Relaxed point defects in WS4B2 (P3m1)

Each is one defect in a periodic cell, named by the atoms that it adds and removes. Nearby atoms may have rearranged, and its site needn't be the most stable one. Unless it was free, the lattice is the bulk crystal's, which may come from another functional.

One interstitial B atom (B25S48W12, charge -3), loosely relaxed in r2SCAN+rVV10:
85
Lattice="9.3236 5.383 0 0 10.7659 0 0 0 13.0705" pbc="T T T"
S 3.103 1.848 1.539
S 0.007 1.878 1.491
S 1.562 4.536 1.539
S 4.672 4.542 1.549
S 7.784 4.539 1.532
S 0.013 7.232 1.536
S 6.238 7.232 1.541
S 1.566 9.918 1.526
S 7.783 9.92 1.537
S 3.116 7.236 1.553
S 4.667 9.92 1.551
S 6.227 12.615 1.551
S 0.055 0.524 3.951
S 1.614 2.798 4.935
S 4.66 8.041 4.943
S 7.727 8.157 4.929
S 4.676 13.42 4.931
S 6.262 5.32 4.967
S 0.012 5.369 4.969
S 3.141 5.368 4.997
S 1.592 7.984 4.988
S 3.078 10.7 4.965
S 6.194 10.736 4.994
S 7.749 13.377 4.976
B 0.015 1.755 5.393
B 9.298 15.783 5.614
B 6.235 7.15 5.739
B 1.59 9.686 5.739
B 3.104 12.541 5.734
B 4.697 4.448 5.772
B 1.581 4.506 5.825
B 0.004 7.135 5.789
B 3.149 7.137 5.815
B 4.642 9.818 5.808
B 7.775 9.875 5.814
B 6.205 12.51 5.784
B 7.758 15.077 5.872
B 0.005 0.946 6.925
B 0.956 10.165 7.153
B 6.256 7.137 7.432
B 3.08 12.53 7.427
B 4.651 4.43 7.471
B 1.516 4.518 7.521
B 0.005 7.18 7.488
B 3.17 7.201 7.522
B 4.657 9.769 7.513
B 7.839 9.87 7.507
B 6.172 12.516 7.487
B 7.582 15.083 7.549
S 7.806 6.175 8.122
S 1.521 0.935 8.169
S 3.088 3.572 8.265
S 4.72 6.199 8.266
S 1.601 6.318 8.306
S 6.297 8.94 8.27
S 4.634 11.598 8.266
S 7.741 11.68 8.296
S 9.255 14.354 8.263
S 0.015 3.732 8.365
S 3.298 8.842 8.445
S 6.091 14.246 8.368
S 3.124 1.844 11.435
S 0.007 1.851 11.408
S 7.775 4.54 11.434
S 1.574 4.552 11.431
S 0.01 7.234 11.437
S 3.125 7.227 11.438
S 6.219 7.224 11.432
S 1.57 9.923 11.423
S 4.676 9.919 11.443
S 7.772 9.936 11.432
S 6.221 12.606 11.449
S 4.667 4.539 11.452
W 0.012 0.06 13.013
W 4.671 2.744 13.033
W 1.558 2.752 12.999
W 0.01 5.437 13.017
W 3.116 5.445 13.035
W 6.226 5.435 13.028
W 1.568 8.131 13.016
W 4.669 8.127 13.027
W 7.775 8.135 13
W 3.115 10.818 13.022
W 6.222 10.819 13.036
W 7.776 13.512 13.021

One interstitial B atom (B25S48W12, charge +2, atomic moments summing to 0.7 μB), relaxed in r2SCAN+rVV10:
85
Lattice="9.3236 5.383 0 0 10.7659 0 0 0 13.0705" pbc="T T T"
W 1.56 2.67 0.012
W 4.672 2.705 0.011
W 3.1 5.386 0.01
W 6.214 5.417 0.012
W 1.517 8.078 0.011
W 4.633 8.09 0.007
W 7.738 8.058 0.012
W 3.085 10.796 0.011
W 6.208 10.771 0.01
W 9.316 10.75 0.01
W 7.793 13.461 0.012
W 9.314 5.389 0.135
S 3.113 1.806 1.602
S 1.554 4.474 1.594
S 4.663 4.502 1.596
S 7.745 4.482 1.634
S 3.084 7.182 1.595
S 6.192 7.191 1.606
S 9.314 7.202 1.633
S 1.564 9.863 1.636
S 4.645 9.887 1.594
S 7.756 9.86 1.596
S 9.318 12.549 1.603
S 6.226 12.566 1.594
S 1.561 2.691 4.854
S 0.004 5.378 4.856
S 3.112 5.38 4.861
S 6.217 5.382 4.854
S 1.558 8.069 4.855
S 4.662 8.074 4.855
S 7.771 8.074 4.854
S 0.004 10.763 4.852
S 3.115 10.765 4.854
S 6.22 10.764 4.861
S 4.669 13.457 4.856
S 7.774 13.451 4.854
B 0.007 1.792 5.669
B 1.56 4.481 5.678
B 4.669 4.483 5.678
B 0.007 7.17 5.674
B 3.113 7.174 5.678
B 6.218 7.177 5.673
B 1.562 9.865 5.67
B 4.667 9.866 5.678
B 7.777 9.864 5.678
B 3.118 12.559 5.674
B 6.223 12.558 5.678
B 7.775 15.248 5.669
B 0.006 1.794 7.367
B 1.562 4.483 7.381
B 4.667 4.484 7.381
B 0.006 7.167 7.373
B 3.113 7.173 7.38
B 6.215 7.178 7.371
B 1.563 9.864 7.368
B 4.669 9.867 7.38
B 7.774 9.865 7.381
B 3.121 12.561 7.373
B 6.223 12.556 7.38
B 7.773 15.247 7.367
S 0.009 3.582 8.197
S 3.118 3.585 8.2
S 1.562 6.274 8.2
S 4.67 6.277 8.199
S 7.774 6.279 8.18
S 0.009 8.964 8.182
S 3.115 8.968 8.198
S 6.223 8.967 8.199
S 1.566 11.661 8.182
S 4.672 11.66 8.2
S 7.779 11.657 8.2
S 6.227 14.352 8.197
B 9.315 5.388 11.009
S 7.744 4.482 11.398
S 9.313 7.201 11.396
S 1.56 9.865 11.395
S 3.127 1.813 11.491
S 1.554 4.475 11.501
S 4.662 4.5 11.499
S 3.086 7.179 11.499
S 6.18 7.197 11.488
S 4.649 9.886 11.5
S 7.757 9.862 11.499
S 9.318 12.533 11.491
S 6.226 12.566 11.501

One interstitial B atom (B25S48W12, charge -2, atomic moments summing to 0.6 μB), loosely relaxed in r2SCAN+rVV10:
85
Lattice="9.3236 5.383 0 0 10.7659 0 0 0 13.0705" pbc="T T T"
S 3.1 1.842 1.544
S 0 1.876 1.495
S 1.553 4.534 1.544
S 7.775 4.534 1.536
S 0.005 7.229 1.541
S 6.228 7.23 1.543
S 1.562 9.909 1.524
S 7.776 9.917 1.544
S 4.667 4.537 1.554
S 3.108 7.232 1.551
S 4.661 9.918 1.551
S 6.221 12.614 1.554
S 0.165 0.452 4.011
S 1.612 2.795 4.942
S 4.678 8.04 4.928
S 7.746 8.13 4.908
S 4.681 13.424 4.921
S 6.263 5.319 4.964
S 0.02 5.376 4.955
S 3.141 5.372 4.976
S 1.586 8.005 4.963
S 3.117 10.706 4.965
S 6.217 10.736 4.973
S 7.753 13.395 4.975
B 0.031 1.753 5.411
B 6.245 7.142 5.737
B 1.646 9.709 5.727
B 3.12 12.552 5.731
B 9.244 15.839 5.683
B 1.584 4.514 5.819
B 4.693 4.451 5.768
B 0 7.142 5.782
B 3.167 7.141 5.794
B 4.685 9.816 5.796
B 7.795 9.867 5.797
B 6.213 12.513 5.779
B 7.723 15.089 5.891
B 9.321 6.36 6.974
B 0.918 10.184 7.137
B 6.256 7.138 7.431
B 3.094 12.535 7.42
B 4.646 4.431 7.469
B 1.517 4.523 7.513
B 0.008 7.178 7.479
B 3.171 7.199 7.498
B 4.676 9.771 7.496
B 7.844 9.864 7.494
B 6.175 12.516 7.482
B 7.567 15.083 7.569
S 1.526 0.916 8.155
S 7.795 6.177 8.153
S 3.083 3.572 8.263
S 4.715 6.208 8.26
S 1.606 6.323 8.296
S 6.3 8.936 8.268
S 4.639 11.594 8.261
S 7.746 11.676 8.284
S 9.257 14.356 8.259
S 0.021 3.732 8.359
S 3.271 8.862 8.374
S 6.081 14.242 8.378
S 0.003 1.849 11.421
S 3.118 1.842 11.439
S 1.564 4.548 11.439
S 7.768 4.536 11.44
S 0 7.228 11.44
S 3.119 7.221 11.446
S 6.211 7.223 11.438
S 1.561 9.92 11.431
S 4.672 9.917 11.448
S 7.766 9.933 11.438
S 4.66 4.535 11.457
S 6.214 12.605 11.455
W 0.003 0.054 13.018
W 4.661 2.741 13.037
W 1.558 2.75 13.009
W 0.001 5.436 13.024
W 3.108 5.437 13.04
W 6.216 5.432 13.031
W 1.558 8.123 13.018
W 4.664 8.123 13.032
W 7.766 8.136 13.007
W 3.111 10.815 13.024
W 6.216 10.817 13.04
W 7.768 13.509 13.027

One interstitial S atom (B24S49W12, charge +2), loosely relaxed in r2SCAN+rVV10:
85
Lattice="9.3236 5.383 0 0 10.7659 0 0 0 13.0705" pbc="T T T"
W 4.683 2.713 0.012
W 1.542 3.048 0.022
W 9.007 5.211 0.023
W 3.087 5.436 0.005
W 6.167 5.357 0.004
W 1.544 8.042 0.012
W 4.695 8.066 0.005
W 7.726 8.097 0.012
W 3.403 10.593 0.024
W 6.238 10.738 0.005
W 9.32 10.817 0.004
W 7.711 13.444 0.005
S 1.541 0.901 0.228
S 4.62 4.504 1.6
S 6.21 7.15 1.6
S 3.124 7.204 1.602
S 7.79 9.885 1.601
S 6.2 12.528 1.602
S 9.286 12.585 1.6
S 3.187 1.851 1.656
S 7.609 4.404 1.688
S 1.542 4.66 1.688
S 9.225 7.231 1.657
S 1.542 9.771 1.657
S 4.795 9.79 1.692
S 1.557 2.69 4.853
S 0.003 5.382 4.854
S 3.111 5.382 4.854
S 6.218 5.38 4.854
S 1.558 8.073 4.851
S 4.666 8.071 4.853
S 7.774 8.071 4.852
S 0.002 10.763 4.853
S 3.112 10.763 4.852
S 6.221 10.762 4.853
S 4.663 13.453 4.851
S 7.772 13.454 4.854
B 0.005 1.791 5.672
B 1.559 4.484 5.673
B 4.666 4.483 5.671
B 0.005 7.175 5.671
B 3.115 7.175 5.671
B 6.222 7.173 5.672
B 1.559 9.865 5.671
B 4.669 9.864 5.672
B 7.777 9.865 5.672
B 3.113 12.556 5.67
B 6.221 12.555 5.671
B 7.773 15.247 5.673
B 0.006 1.79 7.372
B 1.559 4.482 7.373
B 4.666 4.481 7.371
B 0.006 7.175 7.371
B 3.113 7.175 7.371
B 6.222 7.174 7.371
B 1.559 9.866 7.371
B 4.667 9.865 7.372
B 7.776 9.864 7.371
B 3.112 12.556 7.371
B 6.22 12.556 7.371
B 7.775 15.248 7.373
S 0.008 3.583 8.191
S 3.116 3.582 8.19
S 1.562 6.278 8.189
S 4.67 6.275 8.189
S 7.779 6.276 8.191
S 0.01 8.968 8.19
S 3.115 8.969 8.19
S 6.225 8.967 8.19
S 1.562 11.659 8.192
S 4.668 11.659 8.19
S 7.778 11.659 8.189
S 6.221 14.349 8.188
S 7.638 4.421 11.4
S 1.543 4.627 11.399
S 4.765 9.808 11.397
S 3.138 1.825 11.519
S 4.62 4.49 11.484
S 3.115 7.209 11.483
S 6.221 7.156 11.483
S 9.27 7.205 11.517
S 1.539 9.823 11.517
S 7.79 9.872 11.483
S 6.189 12.535 11.483
S 9.296 12.591 11.484

One interstitial S atom (B24S49W12, charge -2), loosely relaxed in r2SCAN+rVV10:
85
Lattice="9.3236 5.383 0 0 10.7659 0 0 0 13.0705" pbc="T T T"
S 3.096 1.799 1.393
S 1.542 4.465 1.424
S 4.654 4.478 1.422
S 7.78 4.503 1.425
S 0.002 7.187 1.422
S 3.08 7.188 1.421
S 6.213 7.191 1.419
S 9.31 7.184 1.385
S 1.546 9.875 1.393
S 4.627 9.884 1.424
S 7.754 9.863 1.419
S 6.191 12.576 1.422
S 1.534 0.906 3.145
S 1.56 2.741 5.025
S 0.014 5.379 4.991
S 3.108 5.38 4.993
S 6.227 5.375 4.991
S 1.56 8.071 4.958
S 4.669 8.08 4.993
S 7.775 8.071 4.957
S 3.154 10.741 5.018
S 6.216 10.758 4.992
S 4.67 13.456 4.959
S 7.774 13.461 4.993
S 9.283 16.119 5.026
B 0.004 1.793 5.795
B 4.673 4.479 5.793
B 0.013 7.174 5.793
B 3.113 7.175 5.793
B 6.229 7.173 5.792
B 1.561 9.862 5.795
B 7.782 9.861 5.792
B 3.119 12.56 5.794
B 6.223 12.559 5.793
B 1.565 4.506 5.868
B 4.685 9.857 5.863
B 7.758 15.234 5.869
B 0.005 1.793 7.485
B 1.563 4.512 7.537
B 4.667 4.476 7.489
B 0.012 7.18 7.489
B 3.111 7.181 7.489
B 6.232 7.174 7.486
B 1.561 9.862 7.484
B 4.691 9.853 7.533
B 7.782 9.858 7.486
B 3.119 12.559 7.484
B 6.216 12.557 7.489
B 7.751 15.232 7.538
S 0.01 3.591 8.318
S 3.122 3.591 8.318
S 1.565 6.306 8.344
S 4.674 6.276 8.292
S 7.774 6.273 8.318
S 0.007 8.961 8.318
S 3.122 8.963 8.318
S 6.254 8.952 8.335
S 1.564 11.659 8.286
S 4.679 11.658 8.317
S 7.781 11.658 8.292
S 6.2 14.334 8.344
S 3.099 1.801 11.29
S 1.543 4.505 11.327
S 4.655 4.51 11.32
S 7.746 4.483 11.327
S 3.107 7.168 11.323
S 6.182 7.175 11.323
S 9.309 7.184 11.289
S 1.545 9.874 11.288
S 4.658 9.867 11.328
S 7.75 9.896 11.324
S 6.221 12.562 11.323
S 9.297 12.553 11.32
W 1.54 2.69 12.878
W 4.655 2.704 12.861
W 3.1 5.383 12.915
W 6.207 5.393 12.913
W 9.318 5.393 12.878
W 1.539 8.073 12.859
W 4.642 8.08 12.914
W 7.747 8.085 12.857
W 3.085 10.778 12.878
W 6.193 10.778 12.915
W 9.308 10.766 12.913
W 7.762 13.461 12.916

One interstitial S atom (B24S49W12, charge +1, atomic moments summing to 0.7 μB), loosely relaxed in r2SCAN+rVV10:
85
Lattice="9.3236 5.383 0 0 10.7659 0 0 0 13.0705" pbc="T T T"
W 1.542 3.014 0.064
W 9.037 5.229 0.063
W 3.373 10.611 0.068
S 1.543 0.901 0.691
S 4.634 4.525 1.557
S 3.136 7.178 1.559
S 6.183 7.153 1.557
S 7.772 9.906 1.558
S 6.227 12.531 1.559
S 9.275 12.561 1.556
S 3.323 1.924 1.708
S 7.593 4.395 1.666
S 1.541 4.68 1.667
S 9.091 7.311 1.706
S 1.548 9.615 1.707
S 4.813 9.779 1.673
S 1.557 2.69 4.848
S 0.002 10.763 4.848
S 3.112 10.763 4.847
S 0.001 5.381 4.853
S 3.113 5.381 4.853
S 6.218 5.382 4.853
S 1.557 8.067 4.855
S 4.665 8.07 4.853
S 7.769 8.074 4.856
S 6.221 10.764 4.853
S 4.669 13.457 4.855
S 7.773 13.453 4.853
B 0.005 1.791 5.671
B 1.56 4.483 5.672
B 4.668 4.484 5.675
B 0.004 7.172 5.675
B 3.115 7.172 5.675
B 6.22 7.173 5.676
B 1.56 9.864 5.669
B 4.669 9.864 5.671
B 7.775 9.867 5.676
B 3.114 12.557 5.669
B 6.223 12.556 5.675
B 7.774 15.248 5.672
B 0.007 1.79 7.369
B 1.559 4.481 7.369
B 4.667 4.482 7.372
B 0.005 7.174 7.372
B 3.114 7.174 7.372
B 6.221 7.173 7.373
B 1.559 9.868 7.368
B 4.666 9.866 7.369
B 7.776 9.865 7.373
B 3.111 12.556 7.367
B 6.221 12.556 7.372
B 7.776 15.249 7.369
S 0.009 3.582 8.19
S 3.116 3.582 8.189
S 1.562 6.276 8.189
S 4.67 6.275 8.193
S 7.78 6.276 8.19
S 0.01 8.968 8.189
S 3.115 8.969 8.189
S 6.223 8.967 8.19
S 1.562 11.659 8.192
S 4.668 11.659 8.189
S 7.778 11.659 8.193
S 6.223 14.35 8.188
S 4.631 4.488 11.443
S 7.697 4.455 11.386
S 1.542 4.559 11.386
S 3.104 7.198 11.442
S 6.216 7.166 11.442
S 4.705 9.841 11.385
S 7.777 9.871 11.442
S 6.194 12.549 11.442
S 9.305 12.582 11.443
S 3.095 1.801 11.588
S 9.312 7.181 11.583
S 1.539 9.873 11.587
W 3.085 5.418 13.034
W 6.18 5.365 13.034
W 4.679 8.072 13.035
W 6.223 10.747 13.036
W 9.318 10.802 13.034
W 7.725 13.455 13.034
W 4.707 2.727 13.054
W 1.544 8.014 13.053
W 7.702 8.111 13.051

One interstitial S atom (B24S49W12, charge -1, atomic moments summing to 0.7 μB), loosely relaxed in r2SCAN+rVV10:
85
Lattice="9.3236 5.383 0 0 10.7659 0 0 0 13.0705" pbc="T T T"
S 2.917 1.73 1.433
S 1.409 4.434 1.443
S 7.648 4.463 1.439
S 2.952 7.148 1.434
S 6.083 7.154 1.437
S 9.137 7.157 1.368
S 1.402 9.796 1.375
S 4.503 9.841 1.443
S 7.628 9.824 1.435
S 9.193 12.527 1.438
S 4.524 4.446 1.453
S 6.069 12.533 1.451
S 1.613 0.937 3.115
S 1.661 8.103 4.949
S 7.878 8.103 4.945
S 1.673 2.795 5.047
S 0.112 5.409 4.978
S 3.202 5.416 4.978
S 6.319 5.408 4.956
S 4.767 8.11 4.979
S 0.102 10.79 4.999
S 3.279 10.769 5.044
S 6.317 10.783 4.977
S 4.763 13.484 4.952
S 7.871 13.484 4.956
B 0.112 1.842 5.788
B 4.765 4.51 5.775
B 0.107 7.205 5.776
B 3.213 7.206 5.785
B 6.326 7.202 5.774
B 1.68 9.888 5.791
B 7.879 9.891 5.781
B 3.228 12.595 5.808
B 6.318 12.584 5.775
B 7.854 15.263 5.8
B 1.665 4.549 5.862
B 4.795 9.882 5.858
B 0.098 1.824 7.479
B 1.655 4.545 7.534
B 4.759 4.506 7.47
B 0.1 7.206 7.471
B 3.203 7.207 7.481
B 6.322 7.198 7.469
B 1.658 9.887 7.481
B 4.789 9.876 7.532
B 7.873 9.884 7.476
B 3.216 12.589 7.495
B 6.311 12.583 7.47
B 7.858 15.267 7.484
S 0.099 3.617 8.31
S 3.216 3.622 8.314
S 1.65 6.335 8.333
S 4.764 6.299 8.279
S 7.867 6.293 8.289
S 0.092 8.991 8.29
S 3.213 8.988 8.312
S 6.344 8.971 8.325
S 1.654 11.685 8.284
S 4.775 11.684 8.314
S 7.869 11.684 8.278
S 6.306 14.369 8.3
S 2.971 1.762 11.332
S 7.615 4.445 11.34
S 1.419 4.469 11.344
S 2.988 7.127 11.339
S 6.055 7.134 11.334
S 9.178 7.15 11.305
S 1.416 9.828 11.303
S 4.538 9.832 11.344
S 7.625 9.865 11.337
S 9.163 12.515 11.331
S 4.529 4.458 11.351
S 6.081 12.531 11.354
W 1.398 2.66 12.897
W 4.52 2.662 12.913
W 2.97 5.343 12.936
W 9.18 5.349 12.885
W 6.073 5.353 12.933
W 1.402 8.021 12.875
W 4.517 8.04 12.93
W 7.605 8.052 12.875
W 2.961 10.717 12.896
W 6.07 10.74 12.936
W 9.18 10.734 12.929
W 7.628 13.426 12.934

W in place of one B atom (B23S48W13, charge +1, atomic moments summing to 1.7 μB), loosely relaxed in r2SCAN+rVV10:
84
Lattice="9.3236 5.383 0 0 10.7659 0 0 0 13.0705" pbc="T T T"
W 1.55 2.69 0.008
W 6.207 5.385 0.001
W 9.322 5.385 0.007
W 4.659 8.075 0
W 7.765 8.077 0.01
W 6.214 10.769 0
W 9.32 10.771 0
S 3.103 1.796 1.586
S 1.544 4.494 1.585
S 4.649 4.488 1.586
S 7.755 4.49 1.583
S 3.099 7.182 1.587
S 6.202 7.18 1.587
S 9.313 7.182 1.598
S 1.55 9.872 1.583
S 4.656 9.873 1.587
S 7.761 9.879 1.586
S 6.207 12.565 1.586
S 9.314 12.568 1.586
S 1.793 2.832 4.699
S 7.543 8.205 4.705
S 9.322 15.874 4.699
S 0.001 5.38 4.836
S 6.219 5.384 4.836
S 3.105 10.769 4.834
S 3.145 5.433 4.855
S 1.579 8.019 4.855
S 4.61 8.082 4.853
S 6.184 10.809 4.853
S 7.747 13.402 4.855
S 4.725 13.465 4.856
W 0.014 1.789 5.649
B 1.605 4.542 5.654
B 4.683 4.493 5.674
B 0.006 7.158 5.674
B 3.111 7.176 5.699
B 6.149 7.188 5.656
B 1.579 9.799 5.653
B 4.653 9.876 5.673
B 7.728 9.922 5.656
B 3.184 12.576 5.653
B 6.221 12.56 5.699
B 7.747 15.181 5.655
B 3.135 1.816 7.359
B 1.588 4.495 7.361
B 4.679 4.493 7.372
B 0.004 7.161 7.372
B 3.111 7.177 7.39
B 6.195 7.197 7.362
B 1.55 9.837 7.359
B 4.651 9.876 7.371
B 7.744 9.878 7.362
B 6.22 12.559 7.39
B 7.779 15.22 7.361
B 0.004 1.793 7.749
S 0.007 3.65 8.238
S 3.123 3.592 8.193
S 7.722 6.247 8.238
S 1.564 6.274 8.204
S 4.668 6.284 8.205
S 0.006 8.96 8.193
S 3.107 8.969 8.203
S 6.212 8.975 8.194
S 1.615 11.63 8.239
S 4.665 11.668 8.202
S 7.772 11.658 8.204
S 6.227 14.351 8.205
S 3.098 1.8 11.49
S 1.546 4.488 11.492
S 4.654 4.49 11.487
S 7.762 4.492 11.491
S 3.1 7.183 11.485
S 6.209 7.184 11.488
S 9.313 7.182 11.49
S 1.544 9.875 11.49
S 4.655 9.873 11.486
S 7.761 9.871 11.489
S 6.207 12.564 11.486
S 9.315 12.564 11.487
W 4.661 2.693 13.069
W 3.104 5.389 13.069
W 1.551 8.074 13.068
W 3.11 10.766 13.068
W 7.765 13.46 13.069

W in place of one B atom (B23S48W13, charge -1), loosely relaxed in r2SCAN+rVV10:
84
Lattice="9.3236 5.383 0 0 10.7659 0 0 0 13.0705" pbc="T T T"
W 1.54 2.693 0
W 3.096 5.387 -0.001
W 9.31 5.391 -0.001
S 3.101 1.795 1.583
S 1.543 4.49 1.583
S 4.651 4.487 1.585
S 7.762 4.488 1.584
S 3.098 7.181 1.581
S 6.202 7.176 1.578
S 9.315 7.18 1.589
S 1.541 9.872 1.584
S 4.653 9.871 1.581
S 7.759 9.873 1.572
S 6.209 12.564 1.581
S 9.315 12.569 1.575
S 9.09 10.908 4.528
S 7.569 8.12 4.559
S 1.844 2.72 4.747
S 6.216 5.376 4.868
S 1.532 8.059 4.862
S 4.604 8.08 4.851
S 3.087 10.718 4.893
S 6.074 10.831 4.905
S 4.721 13.467 4.872
S 7.76 13.493 4.865
S 3.107 5.416 4.961
S 9.321 5.473 5.248
B 7.64 9.919 5.323
B 6.196 7.227 5.589
B 9.281 12.522 5.626
B 4.698 4.487 5.703
B 3.095 7.208 5.713
B 1.559 9.797 5.737
B 4.604 9.847 5.713
B 3.184 12.533 5.662
B 6.22 12.612 5.712
B 7.745 15.215 5.733
B 1.843 4.295 5.788
W 9.304 8.93 6.168
B 0.018 1.38 6.804
B 0.003 7.149 7.346
B 6.259 7.194 7.288
B 4.686 4.479 7.406
B 3.133 7.205 7.405
B 1.617 9.797 7.424
B 4.671 9.847 7.408
B 3.135 12.526 7.357
B 6.218 12.58 7.407
B 7.72 15.2 7.42
B 1.569 4.479 7.601
B 7.889 9.925 7.57
S 7.845 6.267 8.006
S 1.513 11.633 8.022
S 1.598 6.32 8.219
S 4.718 6.292 8.172
S 0.011 8.932 8.196
S 6.256 8.962 8.185
S 4.674 11.64 8.213
S 7.772 11.716 8.231
S 3.163 3.555 8.266
S 3.152 8.951 8.277
S 6.202 14.341 8.27
S 0.045 3.72 8.558
S 3.094 1.796 11.483
S 1.549 4.488 11.487
S 4.651 4.49 11.486
S 7.762 4.494 11.482
S 3.1 7.178 11.483
S 6.209 7.177 11.48
S 9.316 7.178 11.483
S 1.541 9.877 11.483
S 4.652 9.873 11.484
S 7.757 9.872 11.484
S 6.204 12.563 11.482
S 9.315 12.563 11.479
W 4.65 2.694 13.067
W 6.203 5.386 13.068
W 1.542 8.08 13.063
W 4.65 8.077 13.064
W 7.758 8.075 13.068
W 3.094 10.77 13.069
W 6.202 10.77 13.066
W 9.314 10.772 13.065
W 7.758 13.463 13.063

W in place of one B atom (B23S48W13, charge -3), relaxed in r2SCAN+rVV10:
84
Lattice="9.3236 5.383 0 0 10.7659 0 0 0 13.0705" pbc="T T T"
W 1.544 2.709 0.017
W 4.655 2.705 0.011
W 3.102 5.396 0.014
W 6.21 5.392 0.012
W 9.318 5.385 0.029
W 1.553 8.081 0.015
W 4.653 8.068 0.015
W 7.762 8.086 0.024
W 3.098 10.775 0.018
W 6.211 10.779 0.028
W 9.322 10.771 0.02
W 7.763 13.47 0.015
S 3.103 1.807 1.601
S 1.559 4.497 1.607
S 4.659 4.494 1.603
S 7.76 4.492 1.609
S 3.101 7.182 1.608
S 6.211 7.18 1.615
S 9.316 7.186 1.616
S 1.553 9.873 1.609
S 4.652 9.871 1.603
S 7.767 9.876 1.616
S 6.21 12.574 1.604
S 9.32 12.569 1.605
S 0.315 5.49 4.594
S 1.736 2.8 4.712
S 3.394 5.494 4.666
S 6.297 5.34 4.836
S 1.603 8.098 4.84
S 7.568 8.068 4.769
S 0.02 10.675 4.809
S 3.105 10.781 4.838
S 7.781 13.39 4.833
S 4.657 8.111 4.851
S 4.733 13.423 4.854
S 6.24 10.752 4.979
B 1.869 4.647 5.385
B 3.122 1.825 5.619
B 4.767 4.484 5.61
B 0.07 7.129 5.586
B 3.161 7.202 5.615
B 1.526 9.884 5.635
B 7.862 15.21 5.624
B 6.207 7.135 5.654
B 4.631 9.879 5.681
B 6.26 12.548 5.706
B 7.488 9.626 5.825
W 9.313 8.943 6.359
B 1.754 4.653 7.067
B 3.064 1.82 7.317
B 4.668 4.458 7.313
B 0.015 7.111 7.296
B 3.094 7.181 7.321
B 1.517 9.874 7.333
B 7.763 15.194 7.319
B 6.157 7.124 7.366
B 4.587 9.865 7.378
B 6.211 12.552 7.396
B 9.199 7.22 7.661
B 7.683 9.769 7.674
S 3.076 3.632 8.05
S 1.584 6.254 8.073
S 9.321 14.31 8.139
S 1.534 0.892 8.185
S 4.624 6.238 8.161
S 7.689 6.169 8.188
S 3.06 8.973 8.164
S 4.627 11.675 8.177
S 7.761 11.662 8.228
S 6.214 14.337 8.169
S 6.038 8.917 8.278
S 9.007 8.827 8.741
S 3.098 1.806 11.499
S 1.554 4.498 11.493
S 4.655 4.494 11.489
S 7.769 4.493 11.501
S 3.101 7.183 11.488
S 6.219 7.189 11.495
S 9.314 7.174 11.515
S 1.547 9.877 11.503
S 4.657 9.877 11.511
S 7.756 9.883 11.516
S 6.213 12.564 11.504
S 9.321 12.564 11.499

W in place of one B atom (B23S48W13, charge -2, atomic moments summing to 0.8 μB), loosely relaxed in r2SCAN+rVV10:
84
Lattice="9.3236 5.383 0 0 10.7659 0 0 0 13.0705" pbc="T T T"
W 1.546 2.702 0.017
W 4.658 2.7 0.009
W 0.001 5.39 0.017
W 3.109 5.393 0.01
W 6.212 5.39 0.009
W 9.313 5.388 0.025
W 1.551 8.085 0.011
W 4.656 8.085 0.012
W 7.76 8.085 0.023
W 3.094 10.778 0.016
W 6.208 10.776 0.025
W 7.768 13.463 0.013
S 3.106 1.807 1.6
S 1.562 4.496 1.598
S 4.663 4.492 1.594
S 7.761 4.489 1.605
S 0.001 7.187 1.599
S 3.104 7.185 1.595
S 6.207 7.181 1.603
S 9.319 7.186 1.612
S 1.551 9.873 1.606
S 4.652 9.876 1.603
S 7.769 9.88 1.61
S 6.211 12.574 1.602
S 0.325 5.48 4.595
S 3.419 5.504 4.638
S 1.727 2.808 4.733
S 6.31 5.346 4.842
S 1.604 8.097 4.833
S 7.573 8.092 4.8
S 0.023 10.684 4.816
S 3.105 10.783 4.84
S 4.73 13.431 4.849
S 7.782 13.393 4.833
S 4.665 8.117 4.852
S 6.236 10.764 4.978
B 1.906 4.668 5.371
B 3.125 1.826 5.625
B 4.774 4.49 5.606
B 0.072 7.129 5.58
B 3.167 7.204 5.606
B 1.526 9.883 5.634
B 7.868 15.212 5.629
B 6.208 7.136 5.669
B 4.628 9.882 5.685
B 6.254 12.555 5.703
B 7.465 9.649 5.847
W 9.311 8.949 6.38
B 1.791 4.642 7.048
B 3.068 1.816 7.322
B 4.675 4.454 7.311
B 0.018 7.103 7.289
B 3.093 7.175 7.313
B 1.512 9.863 7.333
B 7.768 15.188 7.324
B 6.149 7.115 7.377
B 4.575 9.862 7.383
B 6.201 12.552 7.392
B 9.202 7.213 7.666
B 7.608 9.743 7.698
S 3.085 3.623 8.056
S 1.583 6.236 8.063
S 9.318 14.293 8.143
S 1.527 0.89 8.185
S 4.618 6.23 8.166
S 7.691 6.169 8.196
S 3.05 8.965 8.164
S 7.748 11.646 8.215
S 4.623 11.672 8.183
S 6.215 14.336 8.173
S 6.009 8.902 8.302
S 9.002 8.86 8.731
S 3.099 1.806 11.497
S 1.556 4.495 11.498
S 4.659 4.493 11.49
S 7.77 4.49 11.5
S 0 7.181 11.497
S 3.105 7.185 11.492
S 6.217 7.188 11.499
S 9.317 7.176 11.515
S 1.545 9.88 11.501
S 4.655 9.883 11.506
S 7.757 9.884 11.517
S 6.214 12.565 11.501
